Relaxed point defects in In3GaAs4 (P-43m)

Each is one defect in a periodic cell, named by the atoms that it adds and removes. Nearby atoms may have rearranged, and its site needn't be the most stable one. Unless it was free, the lattice is the bulk crystal's, which may come from another functional.

One interstitial Zn atom (As32Ga8In24Zn), relaxed in r2SCAN+rVV10 with the lattice free:
65
Lattice="11.9902 0 0 0 11.9902 0 0 0 11.9902" pbc="T T T"
In 8.993 2.978 0.002
Ga 11.984 5.982 0.002
In 2.998 8.973 0.002
In 8.993 8.973 0.007
Ga 6.002 11.964 0.002
As 1.4 1.38 1.408
As 7.437 1.409 1.437
As 10.549 4.547 1.437
As 4.596 4.576 1.408
As 1.429 7.417 1.437
As 7.443 7.423 1.444
As 4.566 10.529 1.437
As 10.543 10.523 1.444
Zn 2.998 2.978 3.006
In 6.034 2.978 3.006
In 11.951 2.978 3.006
In 2.998 6.014 3.006
In 8.993 5.982 3.006
In 6.002 8.973 3.006
In 11.984 8.973 3.006
In 2.998 11.932 3.006
In 8.993 11.964 3.006
As 4.596 1.38 4.604
As 10.549 1.409 4.574
As 7.437 4.547 4.574
As 1.4 4.576 4.604
As 4.566 7.417 4.574
As 10.543 7.423 4.567
As 1.429 10.529 4.574
As 7.443 10.523 4.567
In 2.998 2.978 6.042
In 8.993 2.978 6.01
Ga 6.002 5.982 6.01
Ga 11.947 6.018 6.046
In 2.998 8.973 6.01
In 8.993 8.973 6.004
Ga 6.038 11.928 6.046
Ga 11.984 11.964 6.01
As 1.429 1.409 7.445
As 4.566 4.547 7.445
As 7.435 7.415 7.443
As 10.551 10.531 7.443
As 7.443 1.417 7.451
As 10.543 4.539 7.451
As 1.436 7.423 7.451
As 4.559 10.523 7.451
In 6.002 2.978 9.001
In 11.984 2.978 9.001
In 2.998 5.982 9.001
In 8.993 5.976 9.001
In -0.001 8.973 9.001
In 5.996 8.973 9.001
In 2.998 11.964 9.001
In 8.993 11.969 9.001
As 4.566 1.409 10.557
As 10.543 1.417 10.551
As 1.429 4.547 10.557
As 7.443 4.539 10.551
As 4.559 7.423 10.551
As 10.551 7.415 10.558
As 1.436 10.523 10.551
As 7.435 10.531 10.558
In 2.998 2.978 11.959
Ga 6.038 6.018 11.955
Ga 11.947 11.928 11.955
